Relaxed surfaces of Sc3As (Pnma)

Miller indices refer to the conventional cell with roughly a = 6.9 Å, b = 8.6 Å, c = 5.9 Å. A slab's termination, or an adsorbate's site, needn't be the most stable one. Unless it was free, the lattice is the bulk crystal's, which may come from another functional.

A (102) slab with Sc6 beyond the crystal's formula (14 As and 48 Sc atoms), relaxed in r2SCAN:
62
Lattice="8.6317 0 0 0 14.9522 0 0 0 24.5336" pbc="T T F"
As 2.158 14.62 7.414
Sc 2.158 2.346 7.928
Sc 2.158 6.417 7.861
Sc 0.528 9.128 8.105
Sc 3.788 9.128 8.105
Sc 0.535 12.47 8.093
Sc 3.781 12.47 8.093
Sc 4.727 4.324 8.355
Sc 8.221 4.324 8.355
As 6.474 13.364 8.65
Sc 4.677 0.516 8.671
Sc 8.27 0.516 8.671
Sc 6.474 7.302 8.962
Sc 6.474 10.651 9.161
As 6.474 2.446 9.357
As 2.158 4.428 9.649
As 2.158 8.303 10.122
Sc 2.158 14.663 10.207
Sc 2.158 11.052 10.488
Sc 0.401 6.209 10.69
Sc 3.915 6.209 10.69
Sc 0.45 2.625 10.794
Sc 3.866 2.625 10.794
Sc 4.747 12.957 10.978
Sc 8.2 12.957 10.978
Sc 4.691 9.159 11.225
Sc 8.257 9.159 11.225
Sc 6.474 4.382 11.37
Sc 6.474 0.888 11.64
As 6.474 7.111 11.668
As 6.474 11.092 12.086
As 2.158 13.06 12.447
As 2.158 2.089 12.865
Sc 2.158 8.313 12.894
Sc 2.158 4.818 13.164
Sc 0.375 0.041 13.309
Sc 3.941 0.041 13.309
Sc 0.431 11.195 13.556
Sc 3.885 11.195 13.556
Sc 4.766 6.575 13.739
Sc 8.182 6.575 13.739
Sc 4.717 2.991 13.843
Sc 8.231 2.991 13.843
Sc 6.474 13.101 14.045
Sc 6.474 9.489 14.326
As 6.474 0.897 14.412
As 6.474 4.773 14.885
As 2.158 6.754 15.177
Sc 2.158 13.502 15.373
Sc 2.158 1.898 15.571
Sc 0.362 8.684 15.862
Sc 3.954 8.684 15.862
As 2.158 10.789 15.884
Sc 0.411 4.877 16.178
Sc 3.905 4.877 16.178
Sc 4.843 0.073 16.429
Sc 8.104 0.073 16.429
Sc 4.851 11.683 16.441
Sc 8.096 11.683 16.441
Sc 6.474 6.855 16.606
Sc 6.474 2.783 16.673
As 6.474 9.532 17.12

A (102) slab with Sc12 beyond the crystal's formula (16 As and 60 Sc atoms), relaxed in r2SCAN:
76
Lattice="8.6317 0 0 0 14.9522 0 0 0 27.0906" pbc="T T F"
Sc 2.158 12.723 7.823
Sc 0.46 3.777 7.947
Sc 3.856 3.777 7.947
Sc 2.158 8.537 7.939
Sc 0.524 0.459 8.037
Sc 3.792 0.459 8.037
Sc 4.715 10.643 8.305
Sc 8.232 10.643 8.305
As 6.474 4.614 8.437
Sc 4.817 6.795 8.699
Sc 8.13 6.795 8.699
Sc 6.474 13.585 8.945
Sc 6.474 1.967 9.074
As 6.474 8.819 9.338
As 2.158 10.71 9.57
Sc 2.158 5.971 9.926
As 2.158 14.598 10.068
Sc 2.158 2.408 10.324
Sc 0.464 8.915 10.739
Sc 3.851 8.915 10.739
Sc 0.41 12.505 10.657
Sc 3.906 12.505 10.657
Sc 4.776 4.342 10.828
Sc 8.172 4.342 10.828
Sc 4.689 0.503 11.144
Sc 8.258 0.503 11.144
Sc 6.474 10.696 11.368
Sc 6.474 7.208 11.581
As 6.474 13.422 11.67
As 6.474 2.452 11.984
As 2.158 4.429 12.208
As 2.158 8.395 12.825
Sc 2.158 14.718 12.864
Sc 2.158 11.105 13.135
Sc 0.424 6.278 13.226
Sc 3.892 6.278 13.226
Sc 0.413 2.648 13.377
Sc 3.903 2.648 13.377
Sc 4.729 12.878 13.714
Sc 8.219 12.878 13.714
Sc 4.74 9.249 13.865
Sc 8.208 9.249 13.865
Sc 6.474 4.422 13.956
Sc 6.474 0.808 14.227
As 6.474 7.132 14.266
As 6.474 11.097 14.882
As 2.158 13.074 15.106
As 2.158 2.105 15.42
Sc 2.158 8.318 15.509
Sc 2.158 4.83 15.722
Sc 0.373 0.072 15.946
Sc 3.942 0.072 15.946
Sc 0.46 11.184 16.263
Sc 3.856 11.184 16.263
Sc 4.726 3.021 16.433
Sc 8.222 3.021 16.433
Sc 4.78 6.611 16.352
Sc 8.167 6.611 16.352
Sc 6.474 13.118 16.766
As 6.474 0.928 17.023
Sc 6.474 9.556 17.165
As 6.474 4.817 17.521
As 2.158 6.707 17.753
Sc 2.158 13.559 18.016
Sc 2.158 1.942 18.145
Sc 0.501 8.732 18.391
Sc 3.814 8.732 18.391
As 2.158 10.912 18.654
Sc 0.399 4.883 18.785
Sc 3.916 4.883 18.785
Sc 4.84 0.115 19.054
Sc 8.107 0.115 19.054
Sc 4.775 11.749 19.144
Sc 8.172 11.749 19.144
Sc 6.474 6.989 19.152
Sc 6.474 2.803 19.268

A (102) slab (16 As and 48 Sc atoms), relaxed in r2SCAN:
64
Lattice="8.6317 0 0 0 14.9522 0 0 0 25.5023" pbc="T T F"
As 2.158 10.692 7.709
As 2.158 14.745 7.904
Sc 2.158 6.22 8.23
Sc 2.158 2.447 8.415
Sc 0.518 12.583 8.45
Sc 3.797 12.583 8.45
Sc 0.449 8.885 8.619
Sc 3.866 8.885 8.619
Sc 4.753 4.379 8.849
Sc 8.195 4.379 8.849
Sc 4.671 0.569 9.147
Sc 8.276 0.569 9.147
As 6.474 13.372 9.085
Sc 6.474 7.274 9.537
Sc 6.474 10.657 9.731
As 6.474 2.479 9.844
As 2.158 4.455 10.198
As 2.158 8.308 10.634
Sc 2.158 14.697 10.686
Sc 2.158 11.086 10.838
Sc 0.398 6.241 11.193
Sc 3.918 6.241 11.193
Sc 0.431 2.643 11.267
Sc 3.885 2.643 11.267
Sc 4.745 12.954 11.436
Sc 8.203 12.954 11.436
Sc 4.682 9.161 11.734
Sc 8.265 9.161 11.734
Sc 6.474 4.407 11.883
Sc 6.474 0.905 12.104
As 6.474 7.133 12.221
As 6.474 11.116 12.604
As 2.158 13.037 12.898
As 2.158 2.067 13.281
Sc 2.158 8.296 13.399
Sc 2.158 4.794 13.62
Sc 0.366 0.039 13.768
Sc 3.949 0.039 13.768
Sc 0.429 11.199 14.066
Sc 3.887 11.199 14.066
Sc 4.746 6.557 14.235
Sc 8.201 6.557 14.235
Sc 4.713 2.959 14.31
Sc 8.234 2.959 14.31
Sc 6.474 13.067 14.664
Sc 6.474 9.455 14.817
As 6.474 0.892 14.868
As 6.474 4.746 15.305
As 2.158 6.721 15.659
Sc 2.158 13.495 15.771
Sc 2.158 1.926 15.965
Sc 0.355 8.631 16.355
Sc 3.96 8.631 16.355
As 2.158 10.78 16.417
Sc 0.437 4.821 16.653
Sc 3.879 4.821 16.653
Sc 4.765 0.315 16.884
Sc 8.182 0.315 16.884
Sc 6.474 6.754 17.087
Sc 4.834 11.569 17.053
Sc 8.113 11.569 17.053
Sc 6.474 2.981 17.272
As 6.474 9.407 17.599
As 6.474 13.46 17.793

A (102) slab with Sc4 beyond the crystal's formula (18 As and 58 Sc atoms), relaxed in r2SCAN:
76
Lattice="8.6317 0 0 0 14.9522 0 0 0 27.2309" pbc="T T F"
As 2.158 14.52 7.391
Sc 2.158 2.169 8.024
Sc 0.519 12.38 8.036
Sc 3.797 12.38 8.036
Sc 0.454 8.888 8.251
Sc 3.862 8.888 8.251
Sc 4.784 4.389 8.358
Sc 8.164 4.389 8.358
As 6.474 13.278 8.547
Sc 4.72 0.464 8.664
Sc 8.228 0.464 8.664
Sc 6.474 7.309 9.105
Sc 6.474 10.604 9.161
As 6.474 2.456 9.322
As 2.158 4.471 9.356
As 2.158 8.345 10.246
Sc 2.158 14.722 10.183
Sc 2.158 11.052 10.448
Sc 0.445 6.199 10.65
Sc 3.871 6.199 10.65
Sc 0.461 2.655 10.737
Sc 3.855 2.655 10.737
Sc 4.771 12.98 10.927
Sc 8.177 12.98 10.927
Sc 4.691 9.13 11.255
Sc 8.256 9.13 11.255
Sc 6.474 4.382 11.367
Sc 6.474 0.909 11.642
As 6.474 7.103 11.779
As 6.474 11.093 12.063
As 2.158 13.063 12.326
As 2.158 2.046 12.83
Sc 2.158 8.44 12.985
Sc 2.158 4.766 13.227
Sc 0.411 14.903 13.345
Sc 3.905 14.903 13.345
Sc 0.394 11.308 13.476
Sc 3.922 11.308 13.476
Sc 4.709 6.518 13.755
Sc 8.238 6.518 13.755
Sc 4.726 2.923 13.886
Sc 8.221 2.923 13.886
Sc 6.474 13.06 14.004
Sc 6.474 9.386 14.246
As 6.474 0.829 14.401
As 6.474 4.763 14.904
As 2.158 6.734 15.167
As 2.158 10.723 15.452
Sc 2.158 1.966 15.589
Sc 2.158 13.445 15.864
Sc 0.375 8.696 15.976
Sc 3.94 8.696 15.976
Sc 0.455 4.847 16.304
Sc 3.861 4.847 16.304
Sc 4.777 0.219 16.494
Sc 8.171 0.219 16.494
Sc 4.761 11.627 16.581
Sc 8.187 11.627 16.581
Sc 6.474 6.775 16.782
Sc 6.474 3.104 17.048
As 6.474 9.482 16.985
As 2.158 0.418 17.908
As 6.474 13.356 17.875
Sc 2.158 7.223 18.07
Sc 2.158 10.517 18.126
Sc 0.404 2.41 18.567
Sc 3.912 2.41 18.567
As 2.158 4.549 18.684
Sc 0.468 13.438 18.872
Sc 3.848 13.438 18.872
Sc 4.77 8.939 18.979
Sc 8.178 8.939 18.979
Sc 6.474 0.706 19.207
Sc 4.835 5.447 19.195
Sc 8.113 5.447 19.195
As 6.474 3.306 19.839

A (102) slab with AsSc beyond the crystal's formula (16 As and 46 Sc atoms), relaxed in r2SCAN:
62
Lattice="8.6317 0 0 0 14.9522 0 0 0 25.5023" pbc="T T F"
As 2.158 10.453 7.791
As 2.158 14.568 7.863
Sc 2.158 2.223 8.415
Sc 0.518 12.417 8.457
Sc 3.798 12.417 8.457
Sc 4.783 4.502 8.781
Sc 8.165 4.502 8.781
Sc 0.423 8.701 8.793
Sc 3.893 8.701 8.793
As 6.474 13.245 9.031
Sc 4.707 0.465 9.108
Sc 8.241 0.465 9.108
As 6.474 2.479 9.63
As 2.158 4.551 9.694
Sc 6.474 7.25 9.716
Sc 6.474 10.568 9.783
Sc 2.158 14.698 10.632
As 2.158 8.315 10.827
Sc 2.158 11.041 10.914
Sc 0.472 2.716 11.099
Sc 3.844 2.716 11.099
Sc 0.462 6.152 11.219
Sc 3.854 6.152 11.219
Sc 4.754 12.924 11.415
Sc 8.194 12.924 11.415
Sc 6.474 4.393 11.66
Sc 4.696 9.094 11.845
Sc 8.252 9.094 11.845
Sc 6.474 0.949 11.965
As 6.474 7.058 12.362
As 6.474 11.101 12.63
As 2.158 13.051 12.872
As 2.158 2.142 13.141
Sc 2.158 8.252 13.537
Sc 0.38 0.107 13.658
Sc 3.936 0.107 13.658
Sc 2.158 4.807 13.842
Sc 0.438 11.228 14.087
Sc 3.878 11.228 14.087
Sc 4.778 3.049 14.283
Sc 8.169 3.049 14.283
Sc 4.788 6.485 14.403
Sc 8.16 6.485 14.403
Sc 6.474 13.111 14.588
As 6.474 0.886 14.676
Sc 6.474 9.454 14.87
Sc 2.158 13.585 15.719
Sc 2.158 1.95 15.787
As 6.474 4.65 15.808
As 2.158 6.722 15.872
Sc 0.391 8.736 16.394
Sc 3.925 8.736 16.394
As 2.158 10.908 16.471
Sc 4.739 0.499 16.71
Sc 8.208 0.499 16.71
Sc 0.467 4.698 16.722
Sc 3.849 4.698 16.722
Sc 4.834 11.735 17.045
Sc 8.114 11.735 17.045
Sc 6.474 6.977 17.087
As 6.474 9.584 17.639
As 6.474 13.7 17.711

A (102) slab (16 As and 48 Sc atoms), relaxed in r2SCAN:
64
Lattice="8.6317 0 0 0 14.9522 0 0 0 25.8758" pbc="T T F"
As 6.474 0.62 7.673
As 2.158 6.017 8.079
Sc 2.158 12.703 8.508
Sc 2.158 8.692 8.599
Sc 0.542 3.882 8.725
Sc 3.773 3.882 8.725
Sc 0.418 0.447 8.755
Sc 3.898 0.447 8.755
Sc 4.708 10.624 9.059
Sc 8.239 10.624 9.059
As 6.474 4.766 9.348
Sc 4.672 6.854 9.372
Sc 8.276 6.854 9.372
Sc 6.474 13.656 9.565
Sc 6.474 2.028 9.859
As 6.474 8.772 10.055
As 2.158 10.759 10.357
As 2.158 14.646 10.76
Sc 2.158 6.012 10.86
Sc 2.158 2.422 11.112
Sc 0.393 12.569 11.33
Sc 3.923 12.569 11.33
Sc 0.448 8.957 11.5
Sc 3.868 8.957 11.5
Sc 4.739 4.303 11.637
Sc 8.209 4.303 11.637
Sc 4.68 0.536 11.962
Sc 8.268 0.536 11.962
Sc 6.474 10.705 12.065
Sc 6.474 7.211 12.333
As 6.474 13.423 12.304
As 6.474 2.473 12.783
As 2.158 4.427 13.092
Sc 2.158 14.642 13.543
As 2.158 8.429 13.572
Sc 2.158 11.147 13.811
Sc 0.364 6.365 13.914
Sc 3.952 6.365 13.914
Sc 0.423 2.597 14.238
Sc 3.893 2.597 14.238
Sc 4.764 12.895 14.376
Sc 8.184 12.895 14.376
Sc 4.708 9.283 14.546
Sc 8.239 9.283 14.546
Sc 6.474 4.478 14.764
Sc 6.474 0.889 15.016
As 6.474 7.207 15.116
As 6.474 11.094 15.519
As 2.158 13.081 15.821
Sc 2.158 4.872 16.017
Sc 2.158 8.197 16.31
Sc 0.356 0.047 16.504
Sc 3.96 0.047 16.504
As 2.158 2.135 16.528
Sc 0.392 11.228 16.816
Sc 3.924 11.228 16.816
Sc 4.734 6.453 17.121
Sc 8.214 6.453 17.121
Sc 4.858 3.018 17.15
Sc 8.089 3.018 17.15
Sc 6.474 13.16 17.276
Sc 6.474 9.149 17.368
As 6.474 0.883 17.796
As 2.158 6.28 18.203

A (102) slab with As2 beyond the crystal's formula (18 As and 48 Sc atoms), relaxed in r2SCAN:
66
Lattice="8.6317 0 0 0 14.9522 0 0 0 25.8758" pbc="T T F"
As 6.474 0.584 7.735
As 2.158 2.079 7.898
As 2.158 6.115 8.092
Sc 2.158 12.559 8.448
Sc 0.5 3.95 8.598
Sc 3.816 3.95 8.598
Sc 2.158 8.764 8.609
Sc 0.362 0.336 8.768
Sc 3.954 0.336 8.768
Sc 4.718 10.643 9.069
Sc 8.23 10.643 9.069
As 6.474 4.799 9.325
Sc 4.66 6.9 9.361
Sc 8.287 6.9 9.361
Sc 6.474 13.603 9.597
Sc 6.474 2.043 9.89
As 6.474 8.791 10.065
As 2.158 10.772 10.41
As 2.158 14.645 10.774
Sc 2.158 6.041 10.857
Sc 2.158 2.444 11.013
Sc 0.391 12.592 11.336
Sc 3.925 12.592 11.336
Sc 0.436 8.966 11.507
Sc 3.879 8.966 11.507
Sc 4.735 4.289 11.615
Sc 8.213 4.289 11.615
Sc 4.675 0.541 11.985
Sc 8.272 0.541 11.985
Sc 6.474 10.72 12.088
Sc 6.474 7.212 12.318
As 6.474 13.432 12.326
As 6.474 2.488 12.811
As 2.158 4.412 13.065
As 2.158 8.42 13.55
Sc 2.158 14.64 13.558
Sc 2.158 11.133 13.788
Sc 0.359 6.359 13.891
Sc 3.956 6.359 13.891
Sc 0.419 2.611 14.261
Sc 3.897 2.611 14.261
Sc 4.752 12.887 14.369
Sc 8.195 12.887 14.369
Sc 4.707 9.26 14.54
Sc 8.241 9.26 14.54
Sc 6.474 4.456 14.863
Sc 6.474 0.859 15.019
As 6.474 7.207 15.102
As 6.474 11.08 15.466
As 2.158 13.062 15.811
Sc 2.158 4.857 15.985
Sc 2.158 8.249 16.278
Sc 0.344 0.001 16.515
Sc 3.972 0.001 16.515
As 2.158 2.102 16.55
Sc 0.402 11.21 16.807
Sc 3.914 11.21 16.807
Sc 4.678 6.564 17.108
Sc 8.27 6.564 17.108
Sc 4.816 2.95 17.278
Sc 8.132 2.95 17.278
Sc 6.474 13.089 17.266
Sc 6.474 9.293 17.428
As 6.474 0.785 17.784
As 6.474 4.822 17.978
As 2.158 6.316 18.141

A (102) slab with As3Sc beyond the crystal's formula (18 As and 46 Sc atoms), relaxed in r2SCAN:
64
Lattice="8.6317 0 0 0 14.9522 0 0 0 25.8758" pbc="T T F"
As 6.474 0.464 7.83
As 2.158 1.894 7.953
As 2.158 5.958 8.056
Sc 0.496 3.812 8.609
Sc 3.82 3.812 8.609
Sc 2.158 8.548 8.631
Sc 0.345 0.211 8.908
Sc 3.97 0.211 8.908
Sc 4.756 10.714 9.004
Sc 8.192 10.714 9.004
As 6.474 4.697 9.292
Sc 4.687 6.81 9.323
Sc 8.26 6.81 9.323
Sc 6.474 13.579 9.775
As 6.474 8.771 9.881
As 2.158 10.871 9.919
Sc 6.474 1.974 9.961
Sc 2.158 6.052 10.819
As 2.158 14.642 10.93
Sc 2.158 2.407 11.078
Sc 0.473 9.03 11.354
Sc 3.843 9.03 11.354
Sc 0.461 12.506 11.375
Sc 3.855 12.506 11.375
Sc 4.737 4.265 11.605
Sc 8.211 4.265 11.605
Sc 6.474 10.714 11.855
Sc 4.687 0.477 12.073
Sc 8.261 0.477 12.073
Sc 6.474 7.245 12.207
As 6.474 13.372 12.461
As 6.474 2.472 12.832
As 2.158 4.428 13.044
As 2.158 8.48 13.415
Sc 2.158 14.607 13.669
Sc 0.371 6.423 13.803
Sc 3.945 6.423 13.803
Sc 2.158 11.139 14.021
Sc 0.421 2.635 14.271
Sc 3.895 2.635 14.271
Sc 4.777 9.347 14.501
Sc 8.171 9.347 14.501
Sc 4.789 12.822 14.522
Sc 8.159 12.822 14.522
Sc 6.474 4.493 14.798
As 6.474 7.21 14.946
Sc 6.474 0.848 15.057
Sc 2.158 4.927 15.915
As 6.474 10.981 15.957
As 2.158 13.081 15.995
Sc 2.158 8.274 16.101
Sc 0.372 0.09 16.553
Sc 3.944 0.09 16.553
As 2.158 2.203 16.584
Sc 0.44 11.138 16.872
Sc 3.876 11.138 16.872
Sc 4.661 6.689 16.968
Sc 8.286 6.689 16.968
Sc 6.474 13.304 17.245
Sc 4.811 3.088 17.266
Sc 8.136 3.088 17.266
As 6.474 0.942 17.82
As 6.474 5.006 17.923
As 2.158 6.436 18.046

A (102) slab with Sc16 beyond the crystal's formula (14 As and 58 Sc atoms), relaxed in r2SCAN:
72
Lattice="8.6317 0 0 0 14.9522 0 0 0 27.0906" pbc="T T F"
Sc 2.155 13.069 7.839
Sc 2.157 8.332 7.999
Sc 0.608 0.891 8.156
Sc 3.708 0.889 8.156
Sc 2.154 4.321 8.231
Sc 4.741 10.64 8.241
Sc 8.205 10.641 8.243
Sc 4.761 6.673 8.725
Sc 8.185 6.672 8.727
Sc 6.475 13.856 8.823
Sc 6.475 2.249 9.199
As 6.473 8.74 9.241
As 2.157 10.758 9.253
As 2.158 14.655 10.097
Sc 2.157 6.349 10.381
Sc 2.159 2.391 10.577
Sc 0.422 12.484 10.56
Sc 3.894 12.485 10.558
Sc 0.459 9.024 10.668
Sc 3.856 9.024 10.668
Sc 4.689 4.336 10.846
Sc 8.26 4.336 10.845
Sc 4.734 0.521 11.182
Sc 8.215 0.521 11.183
Sc 6.473 10.666 11.26
As 6.474 13.39 11.512
Sc 6.473 7.168 11.553
As 6.474 2.508 12.031
As 2.158 4.433 12.347
As 2.158 8.354 12.765
Sc 2.158 14.693 12.84
Sc 2.158 11.105 13.107
Sc 0.409 6.261 13.322
Sc 3.906 6.261 13.323
Sc 0.423 2.648 13.474
Sc 3.893 2.648 13.474
Sc 4.739 12.878 13.617
Sc 8.209 12.878 13.617
Sc 4.726 9.266 13.768
Sc 8.222 9.266 13.768
Sc 6.473 4.422 13.984
Sc 6.474 0.833 14.25
As 6.474 7.172 14.325
As 6.474 11.093 14.744
As 2.157 13.018 15.059
Sc 2.159 8.359 15.537
As 2.158 2.136 15.579
Sc 2.158 4.86 15.831
Sc 0.417 0.053 15.908
Sc 3.898 0.053 15.908
Sc 0.372 11.191 16.246
Sc 3.943 11.19 16.244
Sc 4.776 6.503 16.423
Sc 8.173 6.502 16.422
Sc 4.737 3.041 16.532
Sc 8.21 3.042 16.531
Sc 6.473 13.135 16.513
Sc 6.474 9.178 16.709
As 6.474 0.872 16.993
As 6.474 4.768 17.838
As 2.159 6.786 17.85
Sc 2.157 13.277 17.891
Sc 2.157 1.67 18.267
Sc 0.447 8.854 18.364
Sc 3.871 8.853 18.365
Sc 0.427 4.885 18.848
Sc 3.891 4.886 18.849
Sc 6.478 11.205 18.86
Sc 4.924 14.637 18.934
Sc 8.024 14.635 18.935
Sc 6.475 7.194 19.092
Sc 6.477 2.457 19.251

A (102) slab with Sc18 beyond the crystal's formula (14 As and 60 Sc atoms), relaxed in r2SCAN:
74
Lattice="8.6317 0 0 0 14.9522 0 0 0 27.0906" pbc="T T F"
Sc 2.158 12.806 7.834
Sc 0.606 3.776 7.95
Sc 3.709 3.776 7.95
Sc 0.531 0.561 8.04
Sc 3.785 0.561 8.04
Sc 2.158 8.426 7.967
Sc 4.714 10.651 8.294
Sc 8.233 10.651 8.294
Sc 4.869 6.711 8.757
Sc 8.078 6.711 8.757
Sc 6.474 13.674 8.908
Sc 6.474 2.18 9.043
As 6.474 8.816 9.31
As 2.158 10.701 9.5
Sc 2.158 5.988 9.971
As 2.158 14.621 10.068
Sc 2.158 2.415 10.39
Sc 0.412 12.511 10.621
Sc 3.904 12.511 10.621
Sc 0.468 8.901 10.706
Sc 3.847 8.901 10.706
Sc 4.784 4.341 10.864
Sc 8.164 4.341 10.864
Sc 4.713 0.537 11.115
Sc 8.234 0.537 11.115
Sc 6.474 10.695 11.332
Sc 6.474 7.188 11.574
As 6.474 13.43 11.626
As 6.474 2.464 12.028
As 2.158 4.426 12.264
As 2.158 8.382 12.806
Sc 2.158 14.728 12.845
Sc 2.158 11.106 13.081
Sc 0.427 6.273 13.261
Sc 3.888 6.273 13.261
Sc 0.412 2.638 13.413
Sc 3.904 2.638 13.413
Sc 4.727 12.888 13.678
Sc 8.22 12.888 13.678
Sc 4.743 9.253 13.83
Sc 8.204 9.253 13.83
Sc 6.474 4.421 14.01
Sc 6.474 0.799 14.245
As 6.474 7.145 14.285
As 6.474 11.1 14.827
As 2.158 13.062 15.063
As 2.158 2.097 15.465
Sc 2.158 8.338 15.516
Sc 2.158 4.832 15.759
Sc 0.398 0.037 15.975
Sc 3.918 0.037 15.975
Sc 0.468 11.186 16.227
Sc 3.848 11.186 16.227
Sc 4.784 6.625 16.384
Sc 8.163 6.625 16.384
Sc 4.728 3.016 16.47
Sc 8.22 3.016 16.47
Sc 6.474 13.111 16.7
As 6.474 0.906 17.022
Sc 6.474 9.539 17.12
As 6.474 4.825 17.591
As 2.158 6.71 17.781
Sc 2.158 13.347 18.047
Sc 2.158 1.853 18.183
Sc 0.553 8.816 18.333
Sc 3.762 8.816 18.333
Sc 0.398 4.875 18.796
Sc 3.917 4.875 18.796
Sc 4.847 0.014 19.051
Sc 8.1 0.014 19.051
Sc 6.474 7.1 19.123
Sc 4.922 11.75 19.141
Sc 8.025 11.75 19.141
Sc 6.474 2.72 19.256
